Relaxed surfaces of NiCuAl3 (P-3m1)

Miller indices refer to the conventional cell with roughly a = 4.1 Å, c = 9.8 Å. A slab's termination, or an adsorbate's site, needn't be the most stable one. Unless it was free, the lattice is the bulk crystal's, which may come from another functional.

A (10-12) slab (18 Al, 6 Cu and 6 Ni atoms), relaxed in r2SCAN:
30
Lattice="4.0678 0 0 0 12.0417 0 0 0 21.6718" pbc="T T F"
Al 2.034 2.38 7.367
Al 0 8.522 7.381
Cu 0 1.044 7.559
Ni 2.034 7.161 7.619
Al 2.034 11.713 7.778
Al 0 5.926 7.892
Cu 2.034 4.641 8.448
Ni 0 10.657 8.549
Al 0 3.188 8.856
Al 2.034 9.185 8.882
Al 0 0.584 9.951
Al 2.034 6.659 9.951
Ni 0 5.144 10.257
Cu 2.034 11.17 10.318
Al 0 9.735 10.755
Al 2.034 4.042 10.917
Cu 0 2.607 11.354
Ni 2.034 8.634 11.415
Al 2.034 1.152 11.721
Al 0 7.119 11.721
Al 0 4.592 12.79
Al 2.034 10.589 12.816
Ni 2.034 3.12 13.123
Cu 0 9.137 13.223
Al 2.034 7.851 13.78
Al 0 2.064 13.894
Cu 2.034 0.691 14.112
Ni 0 6.616 14.053
Al 2.034 5.256 14.29
Al 0 11.397 14.305

A (10-12) slab with H added as an adsorbate (36 Al, 12 Cu, 1 H and 12 Ni atoms), relaxed in r2SCAN with the first 32 atoms held:
61
Lattice="8.1356 0 0 0 12.0417 0 0 0 21.6718" pbc="T T F"
Al 2.034 2.38 6.117
Al 6.102 2.38 6.117
Al 0 8.522 6.131
Al 4.068 8.522 6.131
Cu 0 1.044 6.309
Cu 4.068 1.044 6.309
Ni 2.034 7.161 6.369
Ni 6.102 7.161 6.369
Al 2.034 11.713 6.528
Al 6.102 11.713 6.528
Al 0 5.926 6.642
Al 4.068 5.926 6.642
Cu 2.034 4.641 7.198
Cu 6.102 4.641 7.198
Ni 0 10.657 7.299
Ni 4.068 10.657 7.299
Al 0 3.188 7.606
Al 4.068 3.188 7.606
Al 2.034 9.185 7.632
Al 6.102 9.185 7.632
Al 0 0.584 8.701
Al 4.068 0.584 8.701
Al 2.034 6.659 8.701
Al 6.102 6.659 8.701
Ni 0 5.144 9.007
Ni 4.068 5.144 9.007
Cu 2.034 11.17 9.068
Cu 6.102 11.17 9.068
Al 0 9.735 9.505
Al 4.068 9.735 9.505
Al 2.034 4.042 9.667
Al 6.102 4.042 9.667
Cu 0 2.595 10.109
Cu 4.068 2.615 10.102
Ni 2.034 8.638 10.162
Ni 6.101 8.638 10.162
Al 2.054 1.158 10.449
Al 6.082 1.158 10.449
Al 0 7.106 10.468
Al 4.068 7.121 10.469
Al 4.068 4.589 11.54
Al 0 4.567 11.555
Al 1.954 10.592 11.6
Al 6.181 10.592 11.6
Ni 2.032 3.112 11.863
Ni 6.104 3.112 11.863
Cu 0 9.108 11.953
Cu 4.068 9.141 11.953
Al 2.038 7.86 12.53
Al 6.097 7.86 12.53
Al 0 1.992 12.623
Al 4.068 2.066 12.644
Cu 2.035 0.69 12.838
Cu 6.101 0.69 12.838
Ni 0 6.606 12.797
Ni 4.068 6.614 12.799
Al 2.037 5.249 13.038
Al 6.098 5.249 13.038
Al 4.068 11.396 12.975
Al 0 11.281 13.43
H 0 10.859 14.968

A (10-12) slab with H added as an adsorbate (36 Al, 12 Cu, 1 H and 12 Ni atoms), relaxed in r2SCAN with the first 32 atoms held:
61
Lattice="8.1356 0 0 0 12.0417 0 0 0 21.6718" pbc="T T F"
Al 2.034 2.38 6.117
Al 6.102 2.38 6.117
Al 0 8.522 6.131
Al 4.068 8.522 6.131
Cu 0 1.044 6.309
Cu 4.068 1.044 6.309
Ni 2.034 7.161 6.369
Ni 6.102 7.161 6.369
Al 2.034 11.713 6.528
Al 6.102 11.713 6.528
Al 0 5.926 6.642
Al 4.068 5.926 6.642
Cu 2.034 4.641 7.198
Cu 6.102 4.641 7.198
Ni 0 10.657 7.299
Ni 4.068 10.657 7.299
Al 0 3.188 7.606
Al 4.068 3.188 7.606
Al 2.034 9.185 7.632
Al 6.102 9.185 7.632
Al 0 0.584 8.701
Al 4.068 0.584 8.701
Al 2.034 6.659 8.701
Al 6.102 6.659 8.701
Ni 0 5.144 9.007
Ni 4.068 5.144 9.007
Cu 2.034 11.17 9.068
Cu 6.102 11.17 9.068
Al 0 9.735 9.505
Al 4.068 9.735 9.505
Al 2.034 4.042 9.667
Al 6.102 4.042 9.667
Cu 0 2.596 10.095
Cu 4.064 2.616 10.112
Ni 2.036 8.64 10.149
Ni 6.106 8.636 10.158
Al 2.035 1.15 10.475
Al 6.098 1.148 10.473
Al -0.001 7.106 10.516
Al 4.081 7.123 10.463
Al 0.002 4.583 11.505
Al 4.051 4.596 11.55
Al 2.042 10.581 11.567
Al 6.106 10.579 11.572
Ni 2.031 3.126 11.881
Ni 6.102 3.114 11.878
Cu 0.007 9.135 11.973
Cu 4.078 9.129 11.981
Al 2.039 7.832 12.483
Al 6.122 7.823 12.506
Al 0.003 2.064 12.649
Al 4.068 2.051 12.643
Ni 4.063 6.607 12.79
Cu 2.038 0.681 12.868
Cu 6.105 0.682 12.866
Ni 0.01 6.523 12.929
Al 6.093 5.237 13.033
Al 2.02 5.242 13.112
Al 0.006 11.388 13.067
Al 4.072 11.38 13.065
H 0.6 5.714 14.164

A (10-12) slab with H added as an adsorbate (36 Al, 12 Cu, 1 H and 12 Ni atoms), relaxed in r2SCAN with the first 32 atoms held:
61
Lattice="8.1356 0 0 0 12.0417 0 0 0 21.6718" pbc="T T F"
Al 2.034 2.38 6.117
Al 6.102 2.38 6.117
Al 0 8.522 6.131
Al 4.068 8.522 6.131
Cu 0 1.044 6.309
Cu 4.068 1.044 6.309
Ni 2.034 7.161 6.369
Ni 6.102 7.161 6.369
Al 2.034 11.713 6.528
Al 6.102 11.713 6.528
Al 0 5.926 6.642
Al 4.068 5.926 6.642
Cu 2.034 4.641 7.198
Cu 6.102 4.641 7.198
Ni 0 10.657 7.299
Ni 4.068 10.657 7.299
Al 0 3.188 7.606
Al 4.068 3.188 7.606
Al 2.034 9.185 7.632
Al 6.102 9.185 7.632
Al 0 0.584 8.701
Al 4.068 0.584 8.701
Al 2.034 6.659 8.701
Al 6.102 6.659 8.701
Ni 0 5.144 9.007
Ni 4.068 5.144 9.007
Cu 2.034 11.17 9.068
Cu 6.102 11.17 9.068
Al 0 9.735 9.505
Al 4.068 9.735 9.505
Al 2.034 4.042 9.667
Al 6.102 4.042 9.667
Cu 0 2.592 10.093
Cu 4.068 2.618 10.114
Ni 2.035 8.638 10.153
Ni 6.1 8.638 10.153
Al 2.037 1.15 10.475
Al 6.099 1.15 10.475
Al 0 7.11 10.5
Al 4.068 7.118 10.472
Al 0 4.587 11.485
Al 4.068 4.594 11.566
Al 2.034 10.578 11.569
Al 6.101 10.578 11.569
Ni 2.029 3.125 11.883
Ni 6.107 3.125 11.883
Cu 0 9.122 11.976
Cu 4.068 9.128 11.981
Al 2.033 7.823 12.494
Al 6.103 7.823 12.494
Al 4.068 2.048 12.641
Al 0 2.068 12.65
Ni 4.068 6.598 12.809
Cu 2.032 0.681 12.866
Cu 6.103 0.681 12.866
Ni 0 6.536 12.907
Al 2.007 5.238 13.086
Al 6.129 5.238 13.086
Al 0 11.384 13.066
Al 4.068 11.379 13.064
H 0 5.513 14.052

A (10-12) slab (36 Al, 12 Cu and 12 Ni atoms), relaxed in HSE06+D4 with the first 32 atoms held:
60
Lattice="8.1356 0 0 0 12.0417 0 0 0 21.6718" pbc="T T F"
Al 2.034 2.38 6.117
Al 6.102 2.38 6.117
Al 0 8.522 6.131
Al 4.068 8.522 6.131
Cu 0 1.044 6.309
Cu 4.068 1.044 6.309
Ni 2.034 7.161 6.369
Ni 6.102 7.161 6.369
Al 2.034 11.713 6.528
Al 6.102 11.713 6.528
Al 0 5.926 6.642
Al 4.068 5.926 6.642
Cu 2.034 4.641 7.198
Cu 6.102 4.641 7.198
Ni 0 10.657 7.299
Ni 4.068 10.657 7.299
Al 0 3.188 7.606
Al 4.068 3.188 7.606
Al 2.034 9.185 7.632
Al 6.102 9.185 7.632
Al 0 0.584 8.701
Al 4.068 0.584 8.701
Al 2.034 6.659 8.701
Al 6.102 6.659 8.701
Ni 0 5.144 9.007
Ni 4.068 5.144 9.007
Cu 2.034 11.17 9.068
Cu 6.102 11.17 9.068
Al 0 9.735 9.505
Al 4.068 9.735 9.505
Al 2.034 4.042 9.667
Al 6.102 4.042 9.667
Cu 0 2.606 10.08
Cu 4.068 2.606 10.08
Ni 2.034 8.637 10.132
Ni 6.102 8.637 10.132
Al 2.034 1.161 10.431
Al 6.102 1.161 10.431
Al 0 7.122 10.43
Al 4.068 7.122 10.43
Al 0 4.605 11.489
Al 4.068 4.605 11.489
Al 2.034 10.576 11.53
Al 6.102 10.576 11.53
Ni 2.034 3.115 11.832
Ni 6.102 3.115 11.832
Cu 0 9.132 11.949
Cu 4.068 9.132 11.949
Al 2.034 7.813 12.469
Al 6.102 7.813 12.469
Al 0 2.099 12.615
Al 4.068 2.099 12.615
Cu 2.034 0.721 12.846
Cu 6.102 0.721 12.846
Ni 0 6.598 12.757
Ni 4.068 6.598 12.757
Al 0 11.423 12.944
Al 4.068 11.423 12.944
Al 2.034 5.24 12.978
Al 6.102 5.24 12.978

A (10-12) slab with H added as an adsorbate (36 Al, 12 Cu, 1 H and 12 Ni atoms), relaxed in HSE06+D4 with the first 32 atoms held:
61
Lattice="8.1356 0 0 0 12.0417 0 0 0 21.6718" pbc="T T F"
Al 2.034 2.38 6.117
Al 6.102 2.38 6.117
Al 0 8.522 6.131
Al 4.068 8.522 6.131
Cu 0 1.044 6.309
Cu 4.068 1.044 6.309
Ni 2.034 7.161 6.369
Ni 6.102 7.161 6.369
Al 2.034 11.713 6.528
Al 6.102 11.713 6.528
Al 0 5.926 6.642
Al 4.068 5.926 6.642
Cu 2.034 4.641 7.198
Cu 6.102 4.641 7.198
Ni 0 10.657 7.299
Ni 4.068 10.657 7.299
Al 0 3.188 7.606
Al 4.068 3.188 7.606
Al 2.034 9.185 7.632
Al 6.102 9.185 7.632
Al 0 0.584 8.701
Al 4.068 0.584 8.701
Al 2.034 6.659 8.701
Al 6.102 6.659 8.701
Ni 0 5.144 9.007
Ni 4.068 5.144 9.007
Cu 2.034 11.17 9.068
Cu 6.102 11.17 9.068
Al 0 9.735 9.505
Al 4.068 9.735 9.505
Al 2.034 4.042 9.667
Al 6.102 4.042 9.667
Cu -0.001 2.593 10.073
Cu 4.062 2.615 10.092
Ni 6.105 8.641 10.126
Ni 2.038 8.65 10.11
Al 2.037 1.158 10.437
Al 6.097 1.156 10.438
Al 4.08 7.13 10.422
Al 0 7.106 10.478
Al 0.006 4.59 11.458
Al 4.05 4.609 11.504
Al 2.051 10.568 11.533
Al 6.107 10.566 11.537
Ni 2.032 3.122 11.838
Ni 6.104 3.111 11.835
Cu 0.012 9.124 11.943
Cu 4.082 9.119 11.967
Al 2.046 7.792 12.41
Al 6.127 7.78 12.442
Al 0.007 2.104 12.624
Al 4.071 2.086 12.615
Ni 4.068 6.588 12.75
Cu 2.041 0.712 12.856
Cu 6.11 0.711 12.855
Ni 0.017 6.499 12.881
Al 6.102 5.218 12.982
Al 0.008 11.413 12.954
Al 4.076 11.404 12.966
Al 2.016 5.224 13.057
H 0.61 5.668 14.107

A (10-12) slab with H added as an adsorbate (36 Al, 12 Cu, 1 H and 12 Ni atoms), relaxed in HSE06+D4 with the first 32 atoms held:
61
Lattice="8.1356 0 0 0 12.0417 0 0 0 21.6718" pbc="T T F"
Al 2.034 2.38 6.117
Al 6.102 2.38 6.117
Al 0 8.522 6.131
Al 4.068 8.522 6.131
Cu 0 1.044 6.309
Cu 4.068 1.044 6.309
Ni 2.034 7.161 6.369
Ni 6.102 7.161 6.369
Al 2.034 11.713 6.528
Al 6.102 11.713 6.528
Al 0 5.926 6.642
Al 4.068 5.926 6.642
Cu 2.034 4.641 7.198
Cu 6.102 4.641 7.198
Ni 0 10.657 7.299
Ni 4.068 10.657 7.299
Al 0 3.188 7.606
Al 4.068 3.188 7.606
Al 2.034 9.185 7.632
Al 6.102 9.185 7.632
Al 0 0.584 8.701
Al 4.068 0.584 8.701
Al 2.034 6.659 8.701
Al 6.102 6.659 8.701
Ni 0 5.144 9.007
Ni 4.068 5.144 9.007
Cu 2.034 11.17 9.068
Cu 6.102 11.17 9.068
Al 0 9.735 9.505
Al 4.068 9.735 9.505
Al 2.034 4.042 9.667
Al 6.102 4.042 9.667
Cu 0 2.6 10.075
Cu 4.068 2.616 10.078
Ni 2.033 8.643 10.135
Ni 6.102 8.643 10.135
Al 2.054 1.171 10.411
Al 6.081 1.171 10.411
Al 0 7.105 10.431
Al 4.068 7.125 10.427
Al 0 4.573 11.514
Al 4.068 4.599 11.492
Al 1.934 10.588 11.567
Al 6.202 10.588 11.567
Ni 2.03 3.109 11.823
Ni 6.105 3.109 11.823
Cu 0 9.094 11.928
Cu 4.068 9.135 11.925
Al 2.039 7.817 12.473
Al 6.097 7.817 12.473
Al 0 1.995 12.566
Al 4.068 2.093 12.609
Ni 4.068 6.596 12.75
Cu 2.032 0.705 12.823
Cu 6.104 0.705 12.823
Ni 0 6.587 12.753
Al 4.068 11.424 12.84
Al 2.038 5.241 12.972
Al 6.097 5.241 12.972
Al 0 11.286 13.363
H 0 10.89 14.905
